Relaxed structures from a DFT study of one triplet O2 molecule in amorphous SiOCN with 11% H (modelled as Si40O40N18C10H14)

They can include metastable forms, forms that only their symmetry keeps from distorting, and reference structures, such as a clean host or a free molecule. Many lattices were held, and may come from another functional. Learned potentials proposed many of the starting structures, and made any amorphous part.

A cell of the film with one added O2 (10 C, 14 H, 18 N, 42 O and 40 Si atoms, net moment 2 μB), relaxed in r2SCAN+rVV10:
124
Lattice="11.5978 0.2171 0.1081 0.2184 11.4868 0.0479 0.108 0.0469 11.7764" pbc="T T T"
O 9.173 3.054 0.117
Si 4.699 10.039 0.142
Si 2.884 4.263 0.166
Si 7.197 6.716 0.238
N 6.408 10.636 0.155
O 1.507 5.127 0.373
Si 4.392 6.964 0.356
O 4.778 1.913 0.674
N 8.317 5.527 0.762
O 11.503 2.352 0.928
Si 6.089 2.781 1.062
O 5.853 6.904 1.157
O 3.054 7.162 1.199
O 7.147 1.562 1.37
Si 0.53 5.572 1.618
O 4.054 9.756 1.613
Si 7.112 11.438 1.585
O 3.2 3.735 1.67
O 11.714 7.371 1.765
N 10.841 4.677 2.012
O 8.61 10.89 2.06
Si 9.169 5.103 2.178
O 5.797 3.831 2.293
Si 11.368 3.068 2.428
O 8.387 3.793 2.776
Si 2.779 6.876 2.76
O 10.832 9.461 2.848
O 6.123 11.243 2.871
O 1.232 2.793 3.048
Si 0.366 8.099 3.001
Si 2.421 3.923 3.075
C 1.601 5.516 3.089
O 8.163 8.6 3.05
Si 9.248 9.832 3.114
O 9.241 6.315 3.246
N 2.101 8.434 3.21
Si 3.517 9.52 3.159
O 4.618 1.951 3.326
O 4.247 6.432 3.275
H 2.475 0.384 3.419
O 10.358 2.441 3.547
H 5.863 9.207 3.518
Si 5.074 3.45 3.713
Si 4.842 0.463 3.862
Si 8.227 7.286 4.029
C 3.377 11.165 3.955
Si 8.887 2.975 4.101
C 5.024 8.845 4.119
N 3.586 4.065 4.325
N 6.838 6.357 4.433
Si 5.238 7.061 4.403
H 7.992 0.651 4.466
O 11.639 7.438 4.502
Si 0.778 5.765 4.691
O 9.368 10.329 4.679
C 8.128 1.57 5.031
N 6.146 3.582 5.041
H 3.061 11.05 4.999
H 5.091 9.374 5.081
O 5.524 0.735 5.326
N 8.748 4.254 5.298
O 11.386 4.791 5.32
O 8.837 7.914 5.386
Si 7.169 4.945 5.511
Si 3.495 5.091 5.739
H 8.924 1.34 5.757
Si 6.484 1.998 5.791
O 1.977 5.709 5.817
N 4.528 6.482 5.858
Si 9.383 9.331 5.973
Si 10.073 4.615 6.272
H 11.796 8.709 6.4
O 9.764 6.059 6.872
O 6.492 8.12 6.917
O 3.987 4.182 7.001
C 10.879 8.839 6.975
O 8.32 9.922 7.081
Si 5.532 6.821 7.196
C 6.701 5.359 7.35
N 6.099 2.336 7.435
O 10.155 3.456 7.442
Si 5.47 3.956 7.692
Si 10.315 7.256 7.829
H 11.061 9.578 7.769
Si 7.538 8.806 7.983
O 4.729 7.306 8.549
N 11.454 6.359 8.791
C 8.747 7.626 8.77
Si 6.643 1.646 8.932
Si 9.495 3.204 8.935
Si 7.808 5.965 8.901
H 0.779 6.53 8.866
O 8.068 2.446 9.069
H 11.552 2.137 9.324
O 5.114 4.139 9.253
O 7.363 11.635 9.254
N 6.592 9.251 9.365
C 9.035 4.828 9.722
Si 5.593 7.923 9.823
H 9.768 10.612 9.756
O 5.343 1.702 9.904
N 10.697 2.301 9.852
H 2.744 3.104 9.946
Si 10.609 5.747 10.17
C 6.595 6.371 10.31
Si 7.375 10.448 10.383
Si 9.206 8.236 10.534
Si 5.597 4.863 10.605
O 1.385 8.537 10.638
C 9.24 10.084 10.554
N 3.003 2.886 10.91
Si 4.191 1.585 11.047
O 11.337 4.57 11.026
O 10.352 7.146 11.022
H 2.919 11.222 11.097
N 4.674 8.467 11.155
N 3.919 11.399 11.171
Si 10.837 3.038 11.404
Si 8.3 4.288 11.376
N 4.218 5.427 11.441
N 6.66 3.775 11.467
O 1.213 9.407 11.482
H 9.613 10.442 11.522
O 8.096 8.149 11.765

A cell of the film with one added O2 (10 C, 14 H, 18 N, 42 O and 40 Si atoms, net moment 2 μB), relaxed in r2SCAN+rVV10:
124
Lattice="11.5978 0.2171 0.1081 0.2184 11.4868 0.0479 0.108 0.0469 11.7764" pbc="T T T"
O 9.181 3.066 0.123
Si 2.889 4.27 0.175
Si 7.201 6.727 0.245
Si 4.702 10.045 0.151
N 6.41 10.645 0.162
O 1.512 5.134 0.383
Si 4.395 6.972 0.366
O 4.784 1.92 0.68
N 8.322 5.539 0.77
O 11.51 2.366 0.933
Si 6.094 2.789 1.068
O 5.857 6.915 1.164
O 3.057 7.17 1.208
O 7.152 1.57 1.376
Si 0.536 5.584 1.626
O 4.062 9.763 1.624
Si 7.116 11.446 1.591
O 3.205 3.74 1.679
O 11.721 7.384 1.774
N 10.846 4.689 2.02
O 8.615 10.898 2.063
Si 9.175 5.115 2.185
O 5.802 3.841 2.298
Si 11.373 3.08 2.434
O 8.392 3.805 2.782
Si 2.784 6.886 2.77
O 10.835 9.47 2.861
O 6.13 11.251 2.879
Si 0.371 8.108 3.012
O 1.236 2.803 3.057
Si 2.426 3.932 3.083
C 1.607 5.526 3.098
O 8.165 8.609 3.056
Si 9.25 9.841 3.12
N 2.106 8.444 3.221
Si 3.522 9.531 3.171
O 4.628 1.96 3.33
O 9.246 6.327 3.254
O 4.252 6.444 3.283
H 2.484 0.397 3.419
H 5.867 9.226 3.547
O 10.362 2.452 3.552
Si 5.08 3.46 3.719
Si 4.848 0.473 3.868
Si 8.229 7.297 4.035
C 3.383 11.178 3.96
Si 8.892 2.987 4.107
C 5.024 8.856 4.138
N 3.591 4.072 4.332
N 6.841 6.367 4.44
Si 5.241 7.071 4.413
H 7.999 0.663 4.473
O 11.644 7.446 4.512
Si 0.783 5.773 4.7
O 9.363 10.342 4.685
C 8.135 1.582 5.038
N 6.151 3.592 5.047
H 3.064 11.068 5.004
H 5.079 9.378 5.104
O 5.531 0.747 5.332
N 8.753 4.266 5.303
O 11.391 4.8 5.329
O 8.836 7.926 5.392
Si 7.173 4.956 5.518
Si 3.5 5.097 5.746
H 8.931 1.353 5.763
Si 6.49 2.01 5.797
O 1.983 5.716 5.826
N 4.534 6.485 5.866
Si 9.378 9.345 5.98
Si 10.077 4.626 6.279
H 11.785 8.717 6.392
O 9.768 6.071 6.879
O 6.49 8.129 6.924
O 2.738 9.004 6.887
O 3.991 4.187 7.009
C 10.874 8.853 6.977
O 8.313 9.935 7.086
Si 5.537 6.826 7.204
N 6.106 2.347 7.442
O 10.158 3.467 7.449
C 6.707 5.367 7.357
Si 5.475 3.965 7.699
Si 10.314 7.271 7.834
H 11.069 9.593 7.766
Si 7.536 8.817 7.99
O 2.568 9.477 8.004
O 4.734 7.305 8.559
N 11.458 6.378 8.796
C 8.747 7.638 8.776
Si 6.648 1.657 8.938
Si 9.499 3.216 8.943
Si 7.812 5.976 8.909
H 0.778 6.558 8.878
O 8.073 2.454 9.079
H 11.56 2.162 9.328
O 5.119 4.149 9.26
O 7.362 11.644 9.258
N 6.588 9.261 9.372
C 9.04 4.841 9.729
Si 5.594 7.93 9.832
H 9.763 10.624 9.757
O 5.346 1.714 9.909
N 10.705 2.316 9.858
H 2.751 3.115 9.953
Si 10.613 5.763 10.176
C 6.599 6.381 10.319
Si 7.373 10.458 10.388
Si 9.209 8.249 10.54
Si 5.602 4.872 10.613
C 9.237 10.097 10.557
N 3.007 2.894 10.917
O 11.342 4.586 11.031
O 10.358 7.163 11.025
Si 4.195 1.593 11.053
H 2.931 11.22 11.059
N 4.673 8.474 11.162
N 3.925 11.406 11.176
Si 10.844 3.054 11.409
Si 8.306 4.3 11.383
N 6.667 3.783 11.474
N 4.224 5.433 11.452
H 9.611 10.458 11.524
O 8.1 8.16 11.771

A cell of the film with one added O2 (10 C, 14 H, 18 N, 42 O and 40 Si atoms, net moment 2 μB), relaxed in r2SCAN+rVV10:
124
Lattice="11.5978 0.2171 0.1081 0.2184 11.4868 0.0479 0.108 0.0469 11.7764" pbc="T T T"
O 9.172 3.054 0.122
Si 4.696 10.033 0.149
Si 2.882 4.258 0.175
Si 7.194 6.715 0.244
N 6.403 10.632 0.161
O 1.504 5.121 0.382
Si 4.388 6.96 0.364
O 4.776 1.909 0.681
N 8.314 5.527 0.769
O 11.502 2.353 0.932
Si 6.087 2.777 1.068
O 5.85 6.905 1.162
O 3.05 7.158 1.206
O 7.146 1.558 1.375
Si 0.528 5.57 1.624
O 4.053 9.75 1.62
Si 7.109 11.434 1.59
O 3.196 3.728 1.679
O 11.713 7.37 1.773
N 10.838 4.675 2.018
O 8.607 10.885 2.063
Si 9.166 5.101 2.185
O 5.794 3.828 2.298
Si 11.364 3.066 2.433
O 8.383 3.792 2.781
Si 2.776 6.872 2.768
O 10.829 9.458 2.859
O 6.121 11.24 2.877
Si 0.363 8.095 3.01
O 1.227 2.789 3.056
Si 2.417 3.919 3.083
C 1.598 5.513 3.097
O 8.16 8.595 3.054
Si 9.245 9.828 3.119
N 2.099 8.43 3.22
Si 3.515 9.516 3.167
O 4.616 1.947 3.331
O 9.239 6.312 3.255
O 4.244 6.427 3.281
H 2.476 0.381 3.41
H 5.861 9.201 3.519
O 10.353 2.438 3.551
Si 5.07 3.447 3.719
Si 4.838 0.46 3.866
Si 8.222 7.283 4.035
C 3.373 11.164 3.955
Si 8.883 2.972 4.106
C 5.023 8.841 4.124
N 3.581 4.06 4.332
N 6.834 6.353 4.439
Si 5.234 7.058 4.409
H 7.987 0.648 4.471
O 11.635 7.434 4.51
Si 0.774 5.761 4.698
O 9.359 10.328 4.684
C 8.124 1.567 5.036
N 6.142 3.579 5.047
H 3.049 11.053 4.997
H 5.092 9.37 5.084
O 5.52 0.733 5.331
N 8.744 4.25 5.303
O 11.382 4.787 5.327
O 8.829 7.914 5.392
Si 7.165 4.942 5.517
Si 3.491 5.087 5.745
H 8.921 1.337 5.761
Si 6.48 1.996 5.796
O 1.973 5.704 5.825
N 4.523 6.479 5.863
Si 9.375 9.331 5.979
Si 10.068 4.613 6.277
H 11.789 8.712 6.405
O 9.758 6.058 6.874
O 6.485 8.117 6.923
O 3.983 4.179 7.009
C 10.87 8.84 6.979
O 8.31 9.921 7.086
Si 5.526 6.818 7.202
O 3.981 10.21 7.34
N 6.096 2.335 7.441
O 10.151 3.454 7.448
C 6.697 5.357 7.355
Si 5.466 3.955 7.698
Si 10.308 7.255 7.832
H 11.05 9.577 7.774
O 4.202 11.263 7.926
Si 7.531 8.803 7.988
O 4.724 7.297 8.557
N 11.448 6.359 8.792
C 8.741 7.624 8.774
Si 6.638 1.645 8.937
Si 9.491 3.203 8.942
Si 7.804 5.963 8.907
H 0.776 6.526 8.861
O 8.066 2.439 9.076
H 11.553 2.154 9.327
O 5.111 4.138 9.259
O 7.349 11.63 9.256
N 6.584 9.246 9.371
C 9.031 4.827 9.728
Si 5.587 7.917 9.83
H 9.756 10.613 9.755
O 5.34 1.705 9.912
N 10.697 2.304 9.857
H 2.743 3.102 9.953
Si 10.605 5.749 10.174
C 6.591 6.369 10.318
Si 7.366 10.445 10.387
Si 9.202 8.237 10.538
Si 5.595 4.86 10.613
C 9.231 10.084 10.555
N 3 2.882 10.917
O 11.334 4.573 11.031
O 10.352 7.149 11.023
Si 4.189 1.582 11.054
H 2.925 11.209 11.06
N 4.666 8.463 11.16
N 3.919 11.395 11.179
Si 10.836 3.041 11.409
Si 8.298 4.287 11.382
N 6.659 3.771 11.474
N 4.217 5.421 11.452
H 9.604 10.445 11.521
O 8.094 8.148 11.769

A cell of the film with one added O2 (10 C, 14 H, 18 N, 42 O and 40 Si atoms, net moment 2 μB), relaxed in r2SCAN+rVV10:
124
Lattice="11.5978 0.2171 0.1081 0.2184 11.4868 0.0479 0.108 0.0469 11.7764" pbc="T T T"
O 9.183 3.051 0.125
Si 4.703 10.033 0.149
Si 2.89 4.255 0.176
Si 7.204 6.713 0.245
N 6.411 10.63 0.164
O 1.515 5.121 0.383
Si 4.399 6.958 0.366
O 4.784 1.907 0.678
N 8.324 5.524 0.77
O 11.513 2.351 0.935
Si 6.095 2.774 1.067
O 5.861 6.902 1.164
O 3.061 7.157 1.208
O 7.153 1.555 1.376
Si 0.538 5.568 1.625
O 4.057 9.757 1.621
Si 7.116 11.431 1.593
O 3.204 3.724 1.679
O 11.722 7.368 1.773
N 10.848 4.673 2.021
O 8.615 10.883 2.066
Si 9.177 5.099 2.186
O 5.802 3.824 2.298
Si 11.374 3.064 2.437
O 8.393 3.789 2.783
Si 2.786 6.871 2.769
O 10.838 9.456 2.859
O 6.129 11.239 2.881
Si 0.372 8.093 3.011
O 1.237 2.788 3.063
Si 2.426 3.917 3.084
C 1.608 5.511 3.098
O 8.169 8.593 3.057
Si 9.254 9.826 3.121
N 2.108 8.429 3.221
Si 3.523 9.515 3.168
O 4.622 1.944 3.333
O 9.248 6.31 3.256
O 4.254 6.426 3.283
H 2.477 0.378 3.444
H 5.87 9.196 3.515
O 10.363 2.436 3.554
Si 5.08 3.444 3.72
Si 4.847 0.458 3.872
Si 8.232 7.281 4.037
C 3.383 11.157 3.97
Si 8.892 2.969 4.108
C 5.033 8.839 4.123
N 3.592 4.059 4.333
N 6.844 6.351 4.441
Si 5.244 7.056 4.41
H 7.995 0.646 4.472
O 11.646 7.432 4.511
Si 0.784 5.759 4.699
O 9.37 10.326 4.687
C 8.133 1.564 5.038
N 6.151 3.577 5.047
H 3.075 11.034 5.016
H 5.107 9.371 5.082
O 5.527 0.733 5.336
N 8.753 4.247 5.306
O 11.39 4.787 5.327
O 8.84 7.911 5.393
Si 7.174 4.94 5.519
Si 3.502 5.086 5.745
H 8.93 1.333 5.762
Si 6.49 1.995 5.799
O 1.982 5.699 5.827
N 4.533 6.478 5.865
Si 9.386 9.328 5.981
Si 10.078 4.61 6.279
O 1.612 2.185 6.354
H 11.799 8.706 6.405
O 9.766 6.054 6.878
O 6.495 8.116 6.924
O 3.995 4.179 7.009
C 10.881 8.836 6.981
O 8.322 9.919 7.088
Si 5.537 6.817 7.203
N 6.107 2.334 7.443
O 10.165 3.452 7.449
C 6.707 5.355 7.357
O 1.769 1.963 7.548
Si 5.476 3.954 7.701
Si 10.318 7.252 7.834
H 11.064 9.574 7.775
Si 7.541 8.802 7.991
O 4.734 7.299 8.557
N 11.459 6.355 8.793
C 8.751 7.622 8.777
Si 6.651 1.643 8.939
Si 9.504 3.201 8.944
Si 7.814 5.961 8.909
H 0.785 6.525 8.865
O 8.078 2.438 9.075
H 11.566 2.15 9.329
O 5.119 4.137 9.261
O 7.364 11.63 9.261
N 6.595 9.246 9.373
C 9.042 4.825 9.729
Si 5.596 7.918 9.831
H 9.767 10.612 9.76
O 5.35 1.703 9.91
N 10.709 2.302 9.859
H 2.738 3.095 9.955
Si 10.616 5.746 10.176
C 6.6 6.367 10.319
Si 7.376 10.444 10.39
Si 9.213 8.235 10.54
Si 5.604 4.858 10.614
C 9.241 10.082 10.559
N 3.007 2.88 10.917
O 11.344 4.571 11.034
O 10.364 7.148 11.024
Si 4.196 1.58 11.051
H 2.933 11.208 11.055
N 4.676 8.461 11.163
N 3.928 11.393 11.17
Si 10.847 3.038 11.411
Si 8.308 4.284 11.384
N 6.669 3.769 11.475
N 4.228 5.418 11.456
H 9.614 10.442 11.526
O 8.105 8.145 11.771

A cell of the film with one added O2 (10 C, 14 H, 18 N, 42 O and 40 Si atoms, net moment 2 μB), relaxed in r2SCAN+rVV10:
124
Lattice="11.5978 0.2171 0.1081 0.2184 11.4868 0.0479 0.108 0.0469 11.7764" pbc="T T T"
O 0.658 10.597 0.149
O 9.166 3.066 0.158
Si 2.878 4.269 0.209
Si 4.697 10.046 0.184
N 6.404 10.644 0.201
Si 7.188 6.728 0.28
O 1.501 5.133 0.419
Si 4.382 6.974 0.399
O 4.774 1.911 0.716
N 8.309 5.54 0.804
O 11.497 2.375 0.97
Si 6.082 2.787 1.102
O 5.844 6.916 1.198
O 3.046 7.174 1.243
O 1.142 10.872 1.24
O 7.144 1.571 1.411
Si 7.109 11.447 1.629
O 3.194 3.737 1.712
Si 0.526 5.585 1.661
O 4.057 9.767 1.658
O 11.713 7.386 1.809
N 10.834 4.694 2.058
O 8.609 10.9 2.103
Si 9.162 5.119 2.221
O 5.79 3.839 2.331
Si 11.361 3.085 2.472
O 8.38 3.81 2.819
Si 2.774 6.887 2.805
O 10.817 9.46 2.905
O 6.124 11.253 2.918
O 1.225 2.804 3.092
Si 2.416 3.932 3.117
C 1.597 5.526 3.132
Si 0.359 8.105 3.051
O 8.145 8.615 3.099
Si 3.512 9.533 3.202
Si 9.236 9.842 3.163
O 9.232 6.334 3.286
O 4.242 6.444 3.318
N 2.096 8.444 3.258
O 4.617 1.96 3.367
H 2.474 0.398 3.459
O 10.35 2.455 3.589
H 5.856 9.221 3.569
Si 5.07 3.46 3.754
Si 4.839 0.473 3.906
C 3.373 11.178 3.996
Si 8.88 2.99 4.144
Si 8.217 7.3 4.074
C 5.015 8.857 4.167
N 3.581 4.073 4.365
Si 5.23 7.073 4.447
H 7.986 0.666 4.505
N 6.83 6.369 4.478
O 11.635 7.442 4.55
Si 0.774 5.77 4.735
O 9.354 10.345 4.727
H 3.055 11.064 5.04
C 8.123 1.584 5.072
N 6.141 3.594 5.082
H 5.078 9.383 5.129
N 8.743 4.268 5.341
O 5.518 0.748 5.371
O 11.381 4.796 5.361
O 8.832 7.927 5.43
Si 7.162 4.957 5.555
H 8.919 1.352 5.797
Si 6.479 2.011 5.833
Si 3.49 5.098 5.78
O 1.972 5.712 5.861
N 4.52 6.491 5.901
Si 9.374 9.345 6.019
Si 10.068 4.627 6.314
H 11.787 8.724 6.443
O 9.766 6.072 6.914
O 3.982 4.187 7.041
O 6.483 8.131 6.96
C 10.87 8.855 7.019
O 8.31 9.935 7.126
Si 5.524 6.832 7.238
C 6.694 5.371 7.392
N 6.098 2.351 7.477
O 10.15 3.468 7.484
Si 5.465 3.969 7.734
H 11.053 9.594 7.813
Si 10.309 7.271 7.873
Si 7.528 8.817 8.027
O 4.72 7.316 8.591
N 11.449 6.378 8.838
C 8.739 7.638 8.812
Si 7.8 5.978 8.944
H 0.771 6.554 8.923
Si 6.641 1.66 8.972
Si 9.492 3.219 8.978
O 8.069 2.451 9.112
O 5.103 4.157 9.293
O 7.348 11.645 9.294
H 11.557 2.176 9.367
N 6.581 9.261 9.409
C 9.027 4.842 9.764
H 9.757 10.628 9.8
O 5.343 1.729 9.944
N 10.698 2.321 9.895
Si 5.583 7.933 9.865
H 2.757 3.121 9.984
Si 10.599 5.765 10.214
C 6.586 6.383 10.353
Si 7.363 10.46 10.425
Si 5.589 4.874 10.648
Si 9.197 8.251 10.576
C 9.226 10.098 10.595
N 3.001 2.894 10.95
H 2.959 11.196 10.983
Si 4.191 1.593 11.085
O 11.327 4.591 11.072
O 10.345 7.165 11.064
N 4.662 8.477 11.197
N 3.933 11.403 11.191
Si 10.831 3.058 11.446
Si 8.292 4.3 11.418
N 6.652 3.784 11.509
N 4.21 5.436 11.485
H 9.596 10.455 11.564
O 8.087 8.161 11.807

A cell of the film with one added O2 (10 C, 14 H, 18 N, 42 O and 40 Si atoms, net moment 2 μB), relaxed in r2SCAN+rVV10:
124
Lattice="11.5978 0.2171 0.1081 0.2184 11.4868 0.0479 0.108 0.0469 11.7764" pbc="T T T"
Si 2.889 4.254 0.133
Si 4.702 10.031 0.105
N 6.41 10.629 0.117
Si 7.201 6.713 0.2
O 1.513 5.119 0.34
Si 4.395 6.958 0.322
O 4.784 1.904 0.636
N 8.321 5.525 0.725
O 11.512 2.352 0.887
Si 6.095 2.773 1.024
O 5.859 6.902 1.12
O 3.058 7.156 1.165
O 7.154 1.554 1.331
Si 7.119 11.43 1.545
O 3.201 3.72 1.635
Si 0.536 5.569 1.582
O 4.058 9.753 1.578
O 11.721 7.369 1.733
N 10.845 4.673 1.974
O 8.618 10.879 2.013
Si 9.174 5.099 2.141
O 5.8 3.824 2.254
Si 11.372 3.064 2.388
O 8.389 3.791 2.737
Si 2.784 6.868 2.726
O 10.836 9.455 2.824
O 6.137 11.233 2.836
O 1.233 2.784 3.016
Si 2.424 3.914 3.04
Si 0.371 8.092 2.972
O 8.166 8.589 3.006
C 1.606 5.508 3.055
Si 3.525 9.513 3.125
Si 9.249 9.823 3.073
O 9.248 6.309 3.211
O 4.251 6.421 3.238
N 2.108 8.428 3.18
O 4.629 1.939 3.288
H 2.485 0.376 3.411
O 10.358 2.436 3.503
H 5.871 9.192 3.473
Si 5.079 3.441 3.676
Si 4.857 0.453 3.826
C 3.395 11.154 3.928
Si 8.229 7.279 3.99
Si 8.89 2.971 4.062
C 5.033 8.834 4.079
N 3.589 4.052 4.289
H 8.004 0.645 4.437
N 6.842 6.348 4.395
Si 5.242 7.051 4.365
O 11.645 7.428 4.47
O 9.349 10.326 4.638
Si 0.783 5.755 4.657
C 8.135 1.568 4.997
N 6.15 3.576 5.003
H 5.106 9.365 5.039
H 3.096 11.027 4.976
O 0.434 11.432 5.06
O 5.535 0.728 5.291
N 8.752 4.249 5.259
O 11.391 4.78 5.284
O 8.834 7.911 5.346
Si 7.172 4.939 5.474
H 8.931 1.347 5.726
Si 3.499 5.08 5.702
Si 6.491 1.994 5.755
O 1.982 5.697 5.782
N 4.531 6.472 5.82
Si 9.376 9.33 5.934
O 11.529 0.881 6.07
Si 10.076 4.611 6.234
H 11.791 8.715 6.355
O 9.768 6.058 6.828
O 6.491 8.114 6.879
C 10.874 8.842 6.932
O 3.991 4.173 6.966
O 8.314 9.92 7.043
Si 5.533 6.814 7.159
C 6.705 5.353 7.313
N 6.106 2.332 7.399
O 10.155 3.455 7.406
Si 5.474 3.951 7.657
H 11.055 9.583 7.724
Si 10.314 7.256 7.787
Si 7.536 8.801 7.945
O 4.73 7.297 8.512
N 11.455 6.361 8.748
C 8.747 7.622 8.73
H 0.781 6.531 8.82
Si 6.648 1.642 8.895
Si 9.498 3.202 8.899
Si 7.811 5.961 8.864
O 8.073 2.439 9.036
O 5.118 4.135 9.217
O 7.361 11.628 9.213
H 11.558 2.143 9.281
N 6.59 9.245 9.328
C 9.039 4.826 9.685
H 9.763 10.61 9.71
N 10.705 2.301 9.813
Si 5.593 7.916 9.786
O 5.347 1.7 9.867
H 2.752 3.101 9.909
Si 10.613 5.748 10.13
C 6.597 6.366 10.274
Si 7.374 10.443 10.343
Si 9.21 8.234 10.493
C 9.238 10.082 10.511
Si 5.602 4.857 10.57
N 3.008 2.88 10.873
Si 4.196 1.578 11.01
O 11.343 4.572 10.985
O 10.359 7.148 10.979
H 2.929 11.209 11.024
N 4.673 8.46 11.118
N 3.925 11.392 11.131
Si 8.306 4.285 11.339
Si 10.845 3.04 11.363
N 6.667 3.769 11.431
N 4.226 5.417 11.412
H 9.612 10.443 11.477
O 8.101 8.145 11.725
O 9.29 3.1 11.855

A cell of the film with one added O2 (10 C, 14 H, 18 N, 42 O and 40 Si atoms, net moment 2 μB), relaxed in r2SCAN+rVV10:
124
Lattice="11.5815 -0.0167 -0.0418 -0.0167 11.3919 0.1708 -0.0417 0.1703 11.4235" pbc="T T T"
Si 0.804 3.094 0.305
Si 3.909 7.576 0.281
Si 6.08 5.606 0.441
O 5.463 7.095 0.46
N 6.765 2.418 0.745
Si 4.007 10.446 0.664
O 5.381 11.36 0.765
Si 5.274 1.572 0.961
Si 11.052 5.586 1.01
O 0.931 6.276 1.024
N 1.985 2.104 1.059
N 11.375 3.898 1.356
N 2.999 4.662 1.711
N 3.086 7.475 1.788
Si 7.235 3.529 2.038
O 8.84 3.618 1.962
N 6.426 5.066 2.017
Si 2.096 6.1 2.188
Si 2.866 2.973 2.309
N 10.303 6.414 2.298
H 9.284 6.463 2.31
N 3.695 10.137 2.312
H 6.188 8.209 2.421
H 11.232 1.144 2.623
Si 10.306 3.274 2.576
C 4.404 1.79 2.737
Si 3.804 8.496 2.925
N 10.562 1.684 3.176
C 5.521 7.837 3.212
Si 3.645 0.086 3.261
Si 6.001 6.001 3.425
O 6.922 2.965 3.514
O 1.952 3.172 3.647
O 10.455 4.28 3.836
Si 10.946 5.841 3.792
O 2.154 0.381 3.908
C 1.299 5.964 3.924
O 4.893 5.006 4.145
H 5.927 8.294 4.126
Si 5.731 2.171 4.266
N 2.855 8.469 4.317
H 7.909 7.178 4.354
O 6.425 0.74 4.6
H 8.112 5.431 4.596
C 7.388 6.251 4.609
Si 10.244 0.925 4.693
Si 1.719 4.31 4.805
O 4.321 10.747 4.756
O 8.941 11.325 4.88
O 10.206 6.488 5.068
Si 1.794 7.379 5.068
O -0.008 0.165 5.274
Si 1.593 0.13 5.426
Si 3.495 9.548 5.466
H 11.054 3.598 5.58
O 0.465 8.148 5.617
O 3.055 4.298 5.733
Si 4.634 4.543 5.697
Si 7.502 11.362 5.684
O 9.813 1.953 5.87
N 5.461 2.966 5.857
N 7.193 9.708 5.919
C 0.445 3.84 6.026
H 6.205 9.457 6.01
O 2.172 10.122 6.188
Si 10.739 7.462 6.264
O 4.572 8.728 6.345
H 0.861 2.898 6.419
Si 6.803 6.241 6.364
O 2.599 6.981 6.45
O 2.21 1.11 6.582
N 5.096 5.982 6.62
O 9.628 8.59 6.587
O 7.392 4.812 6.831
Si 4.078 7.311 7.073
Si 8.111 8.86 7.085
C 7.49 0.853 7.215
O 7.311 7.459 7.309
Si 9.221 1.708 7.365
Si 5.956 2.086 7.393
Si 0.299 4.78 7.588
C 11.075 6.412 7.725
O 4.572 1.323 7.816
O 8.976 3.179 7.903
Si 3.01 0.852 8.013
O 1.841 4.927 8.091
Si 7.785 4.183 8.24
H 10.094 6.252 8.187
O 10.493 1.186 8.345
H 0.103 6.965 8.506
O 8.216 9.731 8.47
O 11.368 3.651 8.664
N 4.088 7.968 8.65
O 3.207 10.689 8.695
O 3.903 3.85 8.816
Si 7.238 11.007 8.855
C 6.516 3.095 9.049
O 8.518 5.397 9.023
Si 2.305 3.752 9.087
O 5.751 10.313 9.059
C 1.95 1.883 9.195
Si 0.035 2.119 9.188
H 3.681 7.329 9.337
Si 4.289 9.58 9.281
O 0.407 9.396 9.399
Si 4.992 3.512 9.968
H 8.99 0.423 10.163
C 7.894 0.525 10.235
O 0.066 10.26 10.196
Si 7.52 2.354 10.561
Si 8.794 5.083 10.575
O 8.758 3.447 10.709
N 1.886 4.215 10.699
O 11.402 2.242 10.769
O 3.047 6.623 10.862
Si 2.693 1.651 10.979
N 4.306 2.26 10.989
N 4.891 4.833 11.031
N 4.034 9.292 11.008
O 10.157 5.794 11.056
O 7.521 5.783 11.245
H 7.586 11.36 11.304
Si 3.19 5.075 11.427
O 2.749 11.466 11.451
